Relaxed point defects in BaSm4SeSi3O12 (P-6)

Each is one defect in a periodic cell, named by the atoms that it adds and removes. Nearby atoms may have rearranged, and its site needn't be the most stable one. Unless it was free, the lattice is the bulk crystal's, which may come from another functional.

Ba in place of one Se atom (Ba5O48Se3Si12Sm16, charge +3, atomic moments summing to 0.6 μB), loosely relaxed in r2SCAN:
84
Lattice="9.8661 0 0 4.933 8.5443 0 0 0 13.9241" pbc="T T T"
Si 6.245 0.33 0.032
Si 2.103 2.951 0.02
Si 6.444 5.228 0.019
O 6.58 3.582 0.231
O 4.758 1.052 0.256
O 3.479 3.862 0.255
O 1.996 1.862 1.239
O 7.206 0.816 1.266
O 5.537 5.806 1.252
Ba 9.864 0.005 1.732
Ba 9.847 5.692 1.653
Sm 4.975 2.847 1.834
O 9.109 2.721 2.231
O 7.64 7.876 2.239
O 12.881 6.548 2.253
O 11.538 4.446 3.275
O 7.944 4.884 3.299
O 10.12 7.774 3.27
Si 8.154 3.274 3.442
Si 12.839 5.419 3.444
Si 8.626 8.411 3.437
O 3.847 1.514 3.462
O 6.658 2.572 3.48
O 4.313 4.453 3.477
Sm 7.2 0.028 3.678
Sm 1.357 2.317 3.672
Sm 6.234 6.229 3.667
O 9.056 3.036 4.777
O 12.582 6.29 4.793
O 7.999 7.763 4.79
Se 0.004 0.007 5.051
Ba 9.861 5.708 5.185
Sm 4.937 2.856 5.315
O 6.751 1.055 5.687
O 2.47 2.182 5.676
O 5.561 5.315 5.693
O 10.637 3.809 6.913
O 7.836 5.982 6.91
O 11.117 7.311 6.919
Si 6.079 0.358 7.023
O 4.593 1.071 7.015
Sm 8.635 2.196 6.971
Si 2.2 3.099 7.022
O 6.653 3.448 7.017
O 3.563 4.024 7.027
Si 6.514 5.09 7.02
Sm 13.51 6.378 6.976
Sm 7.447 8.508 6.97
O 6.803 0.98 8.342
O 2.365 2.146 8.331
O 5.614 5.407 8.34
Ba 9.866 5.693 8.634
Sm 4.941 2.842 8.748
Se 14.791 8.535 8.688
O 8.965 3.025 9.079
O 12.629 6.235 9.088
O 8.019 7.807 9.074
Sm 7.4 0.027 10.443
O 4.004 1.472 10.442
Sm 1.246 2.108 10.437
Si 8.06 3.417 10.365
O 4.219 4.329 10.448
O 11.425 4.288 10.402
O 7.873 5.031 10.405
Si 12.738 5.245 10.365
Sm 6.144 6.393 10.439
O 10.297 7.734 10.408
Si 8.811 8.393 10.36
O 6.596 2.702 10.452
O 9.022 2.98 11.613
O 12.642 6.279 11.63
O 7.952 7.79 11.615
Ba 9.866 5.688 12.072
Sm 4.942 2.826 12.195
Se 4.923 8.517 12.513
O 6.75 1.085 12.585
O 2.503 2.128 12.58
O 5.519 5.295 12.586
Sm 8.564 2.393 13.78
O 10.624 3.822 13.834
O 7.849 6.003 13.832
Sm 13.354 6.141 13.771
O 11.138 7.27 13.848
Sm 7.684 8.474 13.768

Ba in place of one Se atom (Ba5O48Se3Si12Sm16, charge +1, atomic moments summing to 0.7 μB), loosely relaxed in r2SCAN:
84
Lattice="9.8661 0 0 4.933 8.5443 0 0 0 13.9241" pbc="T T T"
Si 6.219 0.353 0.032
Si 2.134 2.979 0.026
Si 6.447 5.205 0.041
O 4.733 1.077 0.214
O 6.573 3.552 0.182
O 3.511 3.887 0.22
O 7.138 0.85 1.287
O 2.068 1.917 1.265
O 5.566 5.681 1.329
Ba 9.857 5.701 1.646
Sm 4.976 2.853 1.823
Ba 14.788 8.53 1.755
O 9.084 2.793 2.183
O 12.805 6.476 2.222
O 7.705 7.855 2.219
O 11.486 4.428 3.302
O 7.972 4.911 3.325
O 10.144 7.74 3.305
Si 8.154 3.293 3.429
Si 12.802 5.38 3.439
Si 8.659 8.396 3.434
O 3.893 1.492 3.476
O 6.648 2.625 3.491
O 4.268 4.411 3.497
Sm 1.332 2.242 3.642
Sm 7.26 0.016 3.664
Sm 6.219 6.241 3.668
O 9.044 3.028 4.771
O 12.585 6.266 4.79
O 8.001 7.766 4.787
Se 4.941 8.528 5.111
Ba 9.87 5.696 5.173
Sm 4.928 2.84 5.291
O 6.761 1.062 5.698
O 2.483 2.154 5.696
O 5.55 5.296 5.705
O 10.646 3.803 6.912
O 7.835 5.964 6.906
O 11.118 7.313 6.915
Si 6.084 0.36 7.025
O 4.598 1.068 7.023
Sm 8.636 2.187 6.952
Si 2.206 3.086 7.023
O 6.648 3.44 7.026
O 3.566 4.014 7.031
Si 6.508 5.08 7.024
Sm 13.523 6.374 6.956
Sm 7.436 8.514 6.953
O 2.361 2.147 8.345
O 5.617 5.41 8.347
O 6.807 0.973 8.351
Ba 9.868 5.694 8.626
Se 14.791 8.538 8.683
Sm 4.937 2.84 8.755
O 8.946 3.048 9.054
O 12.617 6.205 9.05
O 8.036 7.814 9.056
O 4.018 1.464 10.448
Si 8.06 3.439 10.355
O 11.413 4.301 10.41
O 7.88 5.055 10.398
Si 12.729 5.255 10.358
O 10.297 7.724 10.406
Si 8.813 8.387 10.357
Sm 7.415 0.018 10.474
Sm 1.226 2.11 10.469
O 6.594 2.735 10.454
O 4.205 4.333 10.457
Sm 6.137 6.411 10.471
O 9.04 3.01 11.587
O 12.636 6.325 11.587
O 7.94 7.777 11.596
Ba 9.865 5.697 12.102
Sm 4.938 2.839 12.221
Se 9.851 0.014 12.464
O 6.749 1.085 12.578
O 2.503 2.151 12.574
O 5.53 5.319 12.599
Sm 8.597 2.376 13.785
O 10.641 3.828 13.827
O 7.849 5.978 13.838
Sm 13.393 6.234 13.794
O 11.123 7.294 13.834
Sm 7.607 8.474 13.785

Ba in place of one Sm atom (Ba5O48Se4Si12Sm15, charge -1), loosely relaxed in r2SCAN:
84
Lattice="9.8661 0 0 4.933 8.5443 0 0 0 13.9241" pbc="T T T"
O 7.77 6.021 0
Sm 7.45 8.533 0.016
O 5.444 5.312 1.16
O 6.768 1.038 1.34
O 2.416 2.197 1.341
Se 9.847 0.084 1.611
Sm 4.931 2.88 1.726
Ba 9.857 5.725 1.707
O 8.13 7.94 2.14
O 9.008 2.944 2.192
O 12.655 6.276 2.193
Sm 7.448 0.048 3.48
O 4.125 1.523 3.477
Sm 11.071 2.139 3.478
O 6.604 2.847 3.475
Si 8.129 3.439 3.476
O 4.108 4.264 3.476
O 11.346 4.358 3.476
O 8.118 5.044 3.476
Si 12.695 5.271 3.476
Ba 6.06 6.409 3.478
O 10.362 7.72 3.476
Si 8.897 8.446 3.476
O 9.009 2.943 4.758
O 12.656 6.279 4.757
O 8.134 7.94 4.814
Sm 4.932 2.881 5.228
Se 9.838 0.081 5.348
Ba 9.859 5.722 5.253
O 6.768 1.038 5.614
O 2.419 2.197 5.613
O 5.445 5.313 5.795
Sm 7.446 8.533 6.936
Si 6.105 0.386 6.964
O 4.613 1.093 7.009
Sm 8.63 2.197 6.966
Si 2.16 3.07 6.977
O 6.67 3.462 7.017
O 10.591 3.787 6.967
Si 6.464 5.095 7.041
O 7.77 6.023 6.954
Sm 13.495 6.376 6.966
O 11.128 7.329 6.962
O 3.497 4.02 7.057
O 6.829 0.997 8.302
O 2.329 2.101 8.287
O 5.609 5.344 8.415
Sm 4.931 2.849 8.721
Ba 9.848 5.7 8.663
Se 4.926 8.501 8.689
O 8.992 2.981 9.164
O 12.603 6.259 9.161
O 7.989 7.805 9.155
O 4.016 1.459 10.437
Sm 11.042 2.111 10.44
O 6.59 2.753 10.439
Si 8.077 3.42 10.438
O 4.101 4.262 10.439
O 11.333 4.33 10.438
O 7.945 5.041 10.438
Si 12.679 5.25 10.438
Sm 6.213 6.45 10.437
O 10.285 7.702 10.436
Si 8.807 8.383 10.439
Sm 12.359 8.51 10.443
O 8.994 2.982 11.711
O 12.603 6.26 11.715
O 7.991 7.804 11.724
Sm 4.927 2.846 12.155
Ba 9.85 5.703 12.21
Se 4.923 8.5 12.189
O 5.609 5.344 12.462
O 6.828 0.998 12.577
O 2.329 2.101 12.59
O 3.496 4.02 13.82
Si 6.462 5.095 13.837
Si 6.104 0.385 13.914
O 4.613 1.094 13.87
Sm 8.631 2.194 13.906
Si 2.16 3.07 13.901
O 6.67 3.463 13.859
O 10.591 3.788 13.912
Sm 13.497 6.377 13.908
O 11.127 7.329 13.918

Sm in place of one O atom (Ba4O47Se4Si12Sm17, charge +1, atomic moments summing to 1.3 μB), loosely relaxed in r2SCAN:
84
Lattice="9.8661 0 0 4.933 8.5443 0 0 0 13.9241" pbc="T T T"
O 7.78 5.945 0.004
O 11.176 7.239 0.011
O 6.766 1.014 1.275
O 2.453 2.11 1.292
Se 9.8 0.173 1.558
Sm 4.95 2.695 1.671
Ba 9.801 5.657 1.689
O 8.977 3.042 2.174
O 13.001 6.278 2.168
Sm 5.676 6.137 2.286
O 7.751 7.786 2.595
O 11.527 4.328 3.315
O 10.342 7.736 3.259
Sm 7.456 0.077 3.416
Sm 1.281 2.118 3.384
O 4.342 4.314 3.401
O 7.735 5.012 3.424
Si 12.858 5.257 3.434
O 4.01 1.504 3.465
O 6.621 2.592 3.457
Si 8.04 3.402 3.457
Si 8.91 8.435 3.557
O 12.668 6.209 4.741
Sm 6.78 6.674 4.727
O 8.972 3.07 4.752
O 8.532 8.008 5.099
Sm 4.948 2.807 5.227
Ba 10.061 5.622 5.166
Se 9.871 0.125 5.269
O 6.76 0.982 5.581
O 2.473 2.217 5.618
O 5.451 5.252 5.849
O 7.778 5.876 6.804
O 10.607 3.791 6.94
O 11.122 7.274 6.905
Si 6.133 0.336 6.952
Sm 8.649 2.184 6.972
Si 2.189 3.112 6.965
O 6.634 3.365 7.043
Sm 13.474 6.392 6.98
Sm 2.576 0.131 7.146
O 4.68 1.117 7.086
O 3.521 4.051 7.057
Si 6.463 4.979 7.118
O 6.944 0.889 8.254
O 2.351 2.158 8.299
O 5.659 5.294 8.473
Ba 9.828 5.694 8.63
Se 4.964 8.484 8.65
Sm 4.903 2.832 8.753
O 8.98 2.961 9.136
O 12.587 6.217 9.085
O 8.017 7.754 9.162
O 4 1.417 10.429
Sm 11.028 2.123 10.442
O 6.585 2.701 10.413
Si 8.059 3.402 10.408
O 4.026 4.193 10.42
O 11.276 4.336 10.398
O 7.936 5.02 10.402
Si 12.642 5.218 10.367
Sm 6.217 6.448 10.446
O 10.292 7.669 10.444
Sm 12.36 8.502 10.398
Si 8.822 8.347 10.454
O 12.579 6.265 11.613
O 8.98 2.976 11.687
O 7.972 7.768 11.719
Sm 4.909 2.816 12.133
Ba 9.83 5.665 12.191
Se 14.784 8.526 12.163
O 5.586 5.271 12.351
O 6.8 0.938 12.545
O 2.352 2.094 12.571
Sm 13.463 6.373 13.691
O 6.574 3.45 13.819
Si 6.355 5.121 13.807
Si 6.107 0.295 13.877
O 4.584 0.928 13.874
Sm 8.572 2.232 13.854
Si 2.184 3.05 13.893
O 10.62 3.774 13.923
O 3.53 4.001 13.85
Sm 7.371 8.495 13.857

Sm in place of one O atom (Ba4O47Se4Si12Sm17, charge +3), loosely relaxed in r2SCAN:
84
Lattice="9.8661 0 0 4.933 8.5443 0 0 0 13.9241" pbc="T T T"
O 10.607 3.801 0.033
O 11.117 7.238 0.028
O 6.546 3.556 0.064
O 7.526 6.147 0.221
O 6.757 1.008 1.27
O 2.484 2.12 1.268
Se 9.839 0.174 1.435
Sm 4.916 2.608 1.689
Ba 9.763 5.643 1.701
O 8.995 2.977 2.247
Sm 5.748 6.224 2.246
O 13.094 6.35 2.182
O 7.694 7.734 2.771
O 11.618 4.307 3.227
O 10.336 7.746 3.239
Sm 1.354 2.088 3.344
O 4.465 4.381 3.309
O 7.582 4.972 3.282
Sm 7.459 0.091 3.388
O 6.595 2.524 3.45
Si 3.063 5.258 3.39
O 3.96 1.485 3.496
Si 7.989 3.373 3.463
Si 8.912 8.414 3.631
O 12.716 6.138 4.738
O 8.843 3.186 4.827
Sm 6.967 6.517 4.815
Se 5.043 8.512 5.106
Ba 10.197 5.568 5.157
O 8.623 7.949 5.181
Sm 4.975 2.806 5.255
O 6.805 0.97 5.578
O 2.458 2.188 5.628
O 5.49 5.208 5.853
Si 6.161 0.321 6.943
O 7.722 5.923 6.896
O 11.154 7.258 6.882
Sm 8.656 2.159 6.965
Si 2.197 3.105 6.966
O 10.609 3.767 6.954
O 3.53 4.04 7.024
Sm 13.484 6.373 6.984
O 4.716 1.124 7.075
O 6.657 3.35 7.111
Sm 2.615 0.165 7.176
Si 6.441 4.951 7.177
O 6.969 0.862 8.248
O 2.39 2.167 8.311
O 5.583 5.276 8.487
Ba 9.832 5.701 8.613
Se 4.99 8.488 8.553
Sm 4.882 2.827 8.772
O 12.602 6.227 9.099
O 8.976 2.898 9.165
O 8.032 7.772 9.169
O 7.929 5.019 10.344
Sm 11.013 2.156 10.41
O 6.565 2.701 10.423
Si 8.039 3.4 10.406
O 3.947 4.148 10.44
O 11.212 4.37 10.397
Si 12.603 5.217 10.374
Sm 6.241 6.489 10.368
Sm 12.367 8.501 10.357
O 4.013 1.409 10.46
O 10.307 7.654 10.455
Si 8.848 8.343 10.463
O 12.523 6.258 11.624
O 8.931 3.022 11.724
O 7.995 7.744 11.721
Sm 4.888 2.828 12.119
Se 14.774 8.521 12.094
O 5.638 5.251 12.25
Ba 9.764 5.66 12.199
O 6.827 0.944 12.566
O 2.344 2.166 12.559
Sm 2.439 0.055 13.743
Si 6.255 5.172 13.739
Sm 13.359 6.42 13.659
Sm 8.541 2.24 13.848
Si 6.095 0.298 13.867
O 4.586 0.96 13.857
Si 2.184 3.106 13.897
O 3.531 4.055 13.877

Sm in place of one O atom (Ba4O47Se4Si12Sm17, charge +5), loosely relaxed in r2SCAN:
84
Lattice="9.8661 0 0 4.933 8.5443 0 0 0 13.9241" pbc="T T T"
O 4.622 0.997 0.014
Si 2.208 3.069 0.043
O 3.59 3.987 0.117
O 6.861 0.974 1.296
O 2.339 2.05 1.321
Sm 6.597 5.622 1.67
Ba 10.097 5.618 1.737
Sm 4.836 2.541 1.773
Se 5.137 8.091 1.891
O 12.539 6.32 2.033
O 8.103 7.557 2.129
O 8.986 2.936 2.215
O 4.697 4.75 2.926
Si 3.184 5.391 3.262
O 3.889 1.385 3.437
O 6.561 2.661 3.442
O 7.789 5.001 3.43
Si 8.81 8.279 3.439
Si 8.045 3.346 3.496
O 11.923 4.227 3.489
O 10.327 7.709 3.497
Sm 12.39 8.541 3.506
Sm 1.328 2.122 3.567
Sm 6.128 6.616 4.428
O 13.09 6.399 4.544
O 8.979 3.049 4.781
O 8.009 7.844 4.787
Ba 9.965 5.61 5.181
Sm 4.93 2.721 5.302
Se 9.84 0.223 5.541
O 6.746 1.056 5.581
O 2.494 2.19 5.672
O 5.347 5.201 5.851
O 7.683 5.969 6.709
O 11.214 7.261 6.814
Si 6.154 0.326 6.925
O 4.639 0.998 7.002
Si 2.17 3.08 7.028
O 6.51 3.398 7.044
O 10.577 3.751 7.009
Sm 13.468 6.401 7.045
Sm 2.537 0.039 7.067
Sm 8.562 2.345 7.081
O 3.473 4.062 7.13
Si 6.43 5.03 7.095
O 6.869 0.911 8.267
O 2.404 2.09 8.321
O 5.657 5.452 8.451
Ba 9.882 5.785 8.603
Se 9.825 0.212 8.802
Sm 4.852 2.785 8.754
O 8.509 3.61 9.084
O 12.678 6.308 9.169
O 7.927 7.659 9.171
O 11.36 4.331 10.329
Si 12.714 5.239 10.39
Sm 6.013 6.657 10.379
O 10.237 7.726 10.443
Si 8.735 8.321 10.439
Sm 7.376 0.034 10.455
O 3.852 1.403 10.451
Sm 1.345 2.125 10.536
O 6.496 2.533 10.477
Si 7.897 3.353 10.533
O 4.137 4.247 10.487
O 7.454 4.826 11.298
O 9.013 2.835 11.583
O 12.584 6.25 11.67
O 7.869 7.749 11.694
Ba 9.996 5.679 12.113
Sm 4.804 2.713 12.168
Se 9.836 0.043 12.385
O 6.8 1.042 12.604
O 2.477 2.155 12.623
O 5.428 5.609 12.642
Si 6.88 5.005 12.844
O 6.704 3.681 13.812
O 7.828 5.976 13.758
Sm 13.358 6.41 13.775
O 11.102 7.274 13.842
Sm 2.517 0.002 13.856
Si 6.131 0.325 13.898
Sm 8.638 2.167 13.909
O 10.634 3.77 13.88

Sm in place of one O atom (Ba4O47Se4Si12Sm17, charge -1), loosely relaxed in r2SCAN:
84
Lattice="9.8661 0 0 4.933 8.5443 0 0 0 13.9241" pbc="T T T"
O 11.201 7.252 0.001
O 6.777 1.015 1.286
O 2.443 2.108 1.299
Se 9.797 0.218 1.613
Sm 4.948 2.747 1.658
Ba 9.822 5.672 1.674
O 8.976 3.08 2.182
O 12.938 6.294 2.194
Sm 5.68 6.157 2.314
O 7.865 7.792 2.405
O 11.496 4.352 3.346
O 10.362 7.727 3.306
Sm 7.508 0.017 3.416
O 4.027 1.498 3.448
Sm 1.246 2.139 3.392
O 4.291 4.291 3.415
O 7.802 5.059 3.447
O 6.615 2.656 3.47
Si 8.043 3.445 3.466
Si 12.84 5.267 3.461
Si 8.911 8.428 3.492
Sm 6.637 6.689 4.661
O 8.967 3.105 4.769
O 12.652 6.206 4.78
O 8.432 8.012 5.008
Sm 4.939 2.794 5.207
Ba 9.995 5.658 5.165
Se 9.823 0.22 5.313
O 6.76 0.994 5.597
O 2.479 2.234 5.609
O 5.433 5.211 5.842
O 7.797 5.857 6.806
O 10.612 3.804 6.937
O 11.122 7.285 6.918
Si 6.122 0.345 6.958
Sm 8.639 2.215 6.979
Si 2.185 3.103 6.97
Sm 13.499 6.388 6.987
Sm 2.522 0.089 7.092
O 4.653 1.095 7.063
O 6.621 3.373 7.054
O 3.517 4.039 7.096
Si 6.464 4.995 7.106
O 6.897 0.914 8.279
O 2.319 2.132 8.29
O 5.662 5.323 8.462
Ba 9.831 5.695 8.629
Sm 4.914 2.806 8.746
Se 4.932 8.483 8.688
O 8.985 2.987 9.132
O 12.58 6.205 9.079
O 8.001 7.757 9.15
O 3.992 1.413 10.423
O 6.595 2.718 10.412
Si 8.07 3.414 10.413
O 4.064 4.198 10.399
O 11.313 4.314 10.391
O 7.951 5.031 10.405
Si 12.671 5.211 10.363
O 10.284 7.678 10.428
Si 8.804 8.341 10.448
Sm 12.367 8.489 10.432
Sm 11.035 2.098 10.456
Sm 6.21 6.427 10.491
O 12.634 6.257 11.607
O 8.996 2.975 11.677
O 7.964 7.754 11.713
Sm 4.927 2.819 12.15
Ba 9.895 5.666 12.183
Se 14.781 8.536 12.182
O 5.597 5.24 12.377
O 6.798 0.947 12.536
O 2.338 2.061 12.561
Sm 3.702 6.354 13.748
O 6.54 3.417 13.812
O 3.505 3.973 13.816
O 7.929 5.733 13.82
Si 6.116 0.306 13.883
O 4.593 0.93 13.863
Sm 8.563 2.28 13.874
Si 2.173 3.013 13.882
O 10.613 3.744 13.914
Si 6.392 5.136 13.861
Sm 7.364 8.424 13.919

Sm in place of one O atom (Ba4O47Se4Si12Sm17, charge -3), loosely relaxed in r2SCAN:
84
Lattice="9.8661 0 0 4.933 8.5443 0 0 0 13.9241" pbc="T T T"
Si 6.074 0.301 -0.001
O 10.583 3.777 0.006
Sm 8.484 2.272 0.075
Sm 13.501 6.423 0.139
O 6.436 3.283 0.269
O 2.384 2.163 1.269
O 6.773 0.821 1.391
Sm 6.818 5.071 1.577
Sm 4.744 2.657 1.73
Ba 9.951 5.717 1.714
Se 5.004 8.526 1.804
O 8.05 7.64 2.119
O 12.47 6.213 2.175
O 8.763 3.235 2.29
Si 12.788 5.199 3.428
O 3.901 1.294 3.484
Sm 1.582 2.223 3.507
O 6.454 2.882 3.475
Si 8.77 8.222 3.45
Sm 12.414 8.455 3.469
O 3.688 3.762 3.572
O 11.273 4.491 3.613
O 10.282 7.628 3.556
Si 7.949 3.518 3.685
O 7.753 5.166 3.693
Sm 5.946 6.654 4.231
O 13.141 6.282 4.612
O 7.968 7.76 4.797
O 8.735 3.227 5.033
Se 9.786 0.47 5.203
Sm 4.918 2.695 5.268
Ba 9.808 5.686 5.319
O 6.727 1.01 5.535
O 2.502 2.1 5.703
O 5.522 4.989 5.719
O 11.3 7.25 6.828
Si 6.181 0.303 6.906
O 4.666 0.933 7.019
Si 2.213 3.034 7.014
O 10.626 3.704 7.012
O 3.496 4.028 7.037
O 7.832 5.824 6.998
Sm 3.796 6.393 7.004
Sm 7.378 8.461 6.952
Sm 8.645 2.242 7.133
Si 6.47 4.99 7.069
O 6.639 3.354 7.188
O 6.954 0.862 8.23
O 2.445 2.098 8.33
O 5.539 5.325 8.369
Se 0.073 0.02 8.64
Ba 9.986 5.729 8.631
Sm 4.908 2.848 8.754
O 8.149 7.831 9.068
O 12.71 6.285 9.212
O 9.12 2.9 9.397
O 8.013 5.099 10.155
O 6.649 2.667 10.347
Sm 7.526 0.021 10.405
O 4.141 1.457 10.429
Sm 1.375 2.192 10.411
O 3.939 4.065 10.423
Sm 6.365 6.649 10.351
O 10.402 7.689 10.405
Si 8.951 8.405 10.366
Si 8.05 3.506 10.496
O 11.302 4.443 10.479
Si 12.73 5.266 10.488
O 8.086 7.879 11.623
O 12.795 6.253 11.773
O 5.977 4.896 11.851
O 8.657 3.333 11.979
Se 9.797 0.35 12.105
Sm 5.078 2.859 12.215
Ba 9.833 5.729 12.185
O 2.415 2.168 12.547
O 6.794 0.988 12.621
Si 6.215 6.011 13.046
O 7.789 6.065 13.732
Sm 7.35 8.519 13.773
O 4.572 0.955 13.898
Si 2.169 3.105 13.858
O 3.487 4.075 13.863
O 11.1 7.251 13.872

Sm in place of one O atom (Ba4O47Se4Si12Sm17, charge +2, atomic moments summing to 0.6 μB), loosely relaxed in r2SCAN:
84
Lattice="9.8661 0 0 4.933 8.5443 0 0 0 13.9241" pbc="T T T"
O 10.617 3.793 0.001
O 11.134 7.229 0.034
O 7.562 6.075 0.195
O 6.758 1.011 1.273
O 2.472 2.124 1.284
Se 9.823 0.205 1.528
Sm 4.965 2.688 1.669
Ba 9.77 5.654 1.69
O 8.955 3.061 2.135
Sm 5.726 6.225 2.234
O 13.075 6.32 2.172
O 7.708 7.77 2.719
O 10.336 7.741 3.248
O 11.579 4.329 3.258
Sm 7.457 0.091 3.401
Sm 1.306 2.111 3.376
Si 8.044 3.384 3.439
O 4.413 4.366 3.383
O 7.723 4.999 3.433
Si 12.899 5.268 3.41
O 4.005 1.507 3.477
O 6.627 2.573 3.458
Si 8.916 8.438 3.604
O 8.997 3.039 4.716
O 12.681 6.194 4.731
Sm 6.892 6.592 4.779
Se 0.079 0.006 5.191
Sm 4.963 2.825 5.232
Ba 10.14 5.586 5.157
O 8.586 7.986 5.153
O 6.78 0.976 5.577
O 2.462 2.203 5.622
O 5.459 5.258 5.87
Si 6.142 0.331 6.946
O 10.603 3.78 6.943
O 7.74 5.92 6.851
O 11.122 7.268 6.895
Sm 8.661 2.148 6.952
Si 2.191 3.113 6.962
O 6.661 3.366 7.049
O 3.522 4.052 7.035
Sm 13.467 6.393 6.98
O 4.695 1.129 7.084
Sm 2.6 0.159 7.179
Si 6.45 4.97 7.153
O 6.955 0.877 8.247
O 2.369 2.169 8.302
O 5.637 5.265 8.5
Ba 9.819 5.688 8.628
Se 4.976 8.483 8.614
Sm 4.897 2.832 8.76
O 8.965 2.949 9.119
O 12.583 6.214 9.085
O 8.016 7.751 9.172
O 4.004 1.402 10.433
Sm 11.013 2.139 10.433
O 6.575 2.692 10.415
Si 8.049 3.393 10.395
O 3.98 4.173 10.427
O 11.234 4.357 10.409
O 7.924 5.012 10.4
Si 12.613 5.219 10.371
Sm 6.214 6.454 10.435
Sm 12.357 8.493 10.387
O 10.291 7.646 10.452
Si 8.828 8.334 10.464
O 12.546 6.273 11.611
O 8.979 2.972 11.671
O 7.983 7.75 11.733
Sm 4.883 2.811 12.119
Se 4.921 8.521 12.138
Ba 9.778 5.659 12.211
O 5.565 5.29 12.347
O 6.819 0.896 12.548
O 2.351 2.128 12.565
Sm 13.413 6.399 13.669
Sm 2.431 0.015 13.811
Sm 8.57 2.214 13.821
O 6.587 3.437 13.766
Si 6.27 5.071 13.813
Si 6.096 0.289 13.876
O 4.583 0.947 13.862
Si 2.185 3.079 13.896
O 3.53 4.029 13.859

Sm in place of one O atom (Ba4O47Se4Si12Sm17, charge +4, atomic moments summing to 0.7 μB), loosely relaxed in r2SCAN:
84
Lattice="9.8661 0 0 4.933 8.5443 0 0 0 13.9241" pbc="T T T"
O 4.613 0.959 0.001
Sm 8.656 2.133 0.002
Si 2.241 3.073 0.051
O 3.64 3.978 0.111
O 6.857 0.957 1.275
O 2.365 2.053 1.328
Sm 6.337 5.586 1.565
Ba 10.017 5.632 1.738
Sm 4.85 2.497 1.785
Se 5.069 8.169 1.867
O 12.583 6.221 2.014
O 9.012 2.871 2.248
O 8.043 7.64 2.182
O 4.545 4.534 3.101
O 7.73 4.985 3.301
Si 3.092 5.32 3.31
O 6.576 2.602 3.434
O 10.342 7.74 3.45
Sm 7.475 0.012 3.528
O 3.891 1.415 3.476
Sm 1.277 2.114 3.546
Si 8.025 3.361 3.47
O 11.736 4.248 3.508
Si 8.827 8.315 3.458
Sm 6.243 6.657 4.319
O 12.947 6.359 4.574
O 8.912 3.14 4.806
O 8.1 7.847 4.839
Ba 9.983 5.637 5.175
Sm 4.923 2.808 5.266
Se 9.83 0.238 5.482
O 6.753 1.08 5.598
O 2.477 2.195 5.664
O 5.405 5.274 5.814
O 7.77 5.932 6.763
O 11.214 7.292 6.843
Si 6.138 0.355 6.929
O 4.623 1.019 7
Si 2.184 3.088 7.018
O 6.495 3.43 7.048
O 10.594 3.767 7.015
Sm 13.499 6.421 6.998
Sm 2.523 0.041 7.054
Sm 8.556 2.368 7.055
O 3.5 4.064 7.089
Si 6.451 5.069 7.077
O 6.831 0.958 8.28
O 2.423 2.11 8.321
O 5.664 5.511 8.421
Ba 9.897 5.785 8.602
Sm 4.876 2.773 8.74
Se 9.822 0.23 8.791
O 8.519 3.612 9.102
O 12.71 6.3 9.147
O 7.912 7.664 9.184
O 11.423 4.31 10.321
Sm 7.385 0.03 10.431
Si 12.758 5.243 10.378
Sm 6.009 6.655 10.389
O 10.238 7.72 10.435
Si 8.733 8.312 10.448
O 3.859 1.397 10.452
Sm 1.355 2.109 10.53
O 6.516 2.526 10.488
Si 7.904 3.364 10.55
O 4.215 4.294 10.507
O 7.426 4.837 11.307
O 9.03 2.878 11.604
O 12.604 6.259 11.652
O 7.884 7.734 11.713
Ba 10.014 5.653 12.097
Sm 4.831 2.679 12.178
Se 9.837 0.06 12.354
O 6.793 0.98 12.578
O 2.486 2.152 12.63
O 5.504 5.681 12.804
Si 6.932 4.982 12.889
O 6.72 3.571 13.713
O 7.927 5.897 13.806
Sm 13.34 6.433 13.775
O 11.094 7.245 13.849
Si 6.124 0.296 13.888
O 10.673 3.786 13.898
Sm 7.43 8.513 13.892

Sm in place of one O atom (Ba4O47Se4Si12Sm17, charge -2, atomic moments summing to 0.6 μB), loosely relaxed in r2SCAN:
84
Lattice="9.8661 0 0 4.933 8.5443 0 0 0 13.9241" pbc="T T T"
O 4.555 0.878 0.01
Sm 8.502 2.234 0.024
O 3.488 4.104 0.062
Sm 13.484 6.478 0.108
O 6.364 3.064 0.186
O 2.336 2.161 1.313
O 6.793 0.742 1.387
Sm 7.057 4.78 1.436
Sm 4.725 2.651 1.73
Ba 10.012 5.717 1.72
Se 4.951 8.525 1.791
O 8 7.668 2.224
O 12.622 6.238 2.274
O 8.956 3.072 2.353
O 3.93 1.376 3.543
Sm 11.055 2.108 3.473
O 6.584 2.738 3.495
Si 12.719 5.222 3.55
Si 8.784 8.302 3.495
Sm 12.375 8.475 3.491
O 4.089 4.186 3.556
O 11.34 4.346 3.552
O 10.277 7.661 3.559
Si 8.066 3.391 3.687
O 7.836 5.024 3.704
Sm 6.144 6.601 3.861
O 12.693 6.249 4.81
O 7.985 7.772 4.822
O 8.984 3.015 4.944
Sm 4.925 2.799 5.216
Se 9.802 0.117 5.344
Ba 9.863 5.682 5.3
O 6.773 1.028 5.585
O 2.391 2.132 5.635
O 5.524 5.354 5.735
Si 6.137 0.361 6.931
O 11.169 7.306 6.921
O 4.64 1.051 6.98
Si 2.197 3.062 6.962
O 6.673 3.461 7.022
O 10.626 3.765 7.026
O 3.523 4.022 6.952
Si 6.475 5.092 7.047
O 7.789 6.003 6.987
Sm 13.53 6.38 7.021
Sm 7.461 8.531 6.975
Sm 8.653 2.194 7.119
O 6.898 0.954 8.247
O 2.443 2.125 8.279
O 5.535 5.346 8.356
Se 5.007 8.527 8.639
Sm 4.934 2.878 8.735
Ba 9.933 5.724 8.666
O 8.135 7.843 9.069
O 12.642 6.245 9.158
O 9.092 2.882 9.351
O 7.96 5.076 10.123
O 6.626 2.654 10.345
Sm 7.496 0.044 10.441
O 4.077 1.474 10.402
Sm 1.436 2.204 10.429
O 3.95 4.095 10.398
Sm 6.319 6.624 10.397
O 10.368 7.708 10.435
Si 8.912 8.414 10.382
Si 8.037 3.486 10.468
O 11.295 4.444 10.518
Si 12.714 5.272 10.471
O 8.016 7.882 11.619
O 12.834 6.3 11.718
O 8.661 3.314 11.939
O 6.029 4.897 11.894
Se 9.825 0.383 12.085
Sm 5.065 2.845 12.21
Ba 9.764 5.709 12.2
O 6.764 0.896 12.58
O 2.474 2.216 12.576
Si 6.151 5.977 13.151
O 7.755 6.184 13.76
Sm 7.322 8.532 13.824
Si 6.07 0.26 13.923
Si 2.175 3.125 13.903
O 10.601 3.811 13.916
O 11.115 7.198 13.875
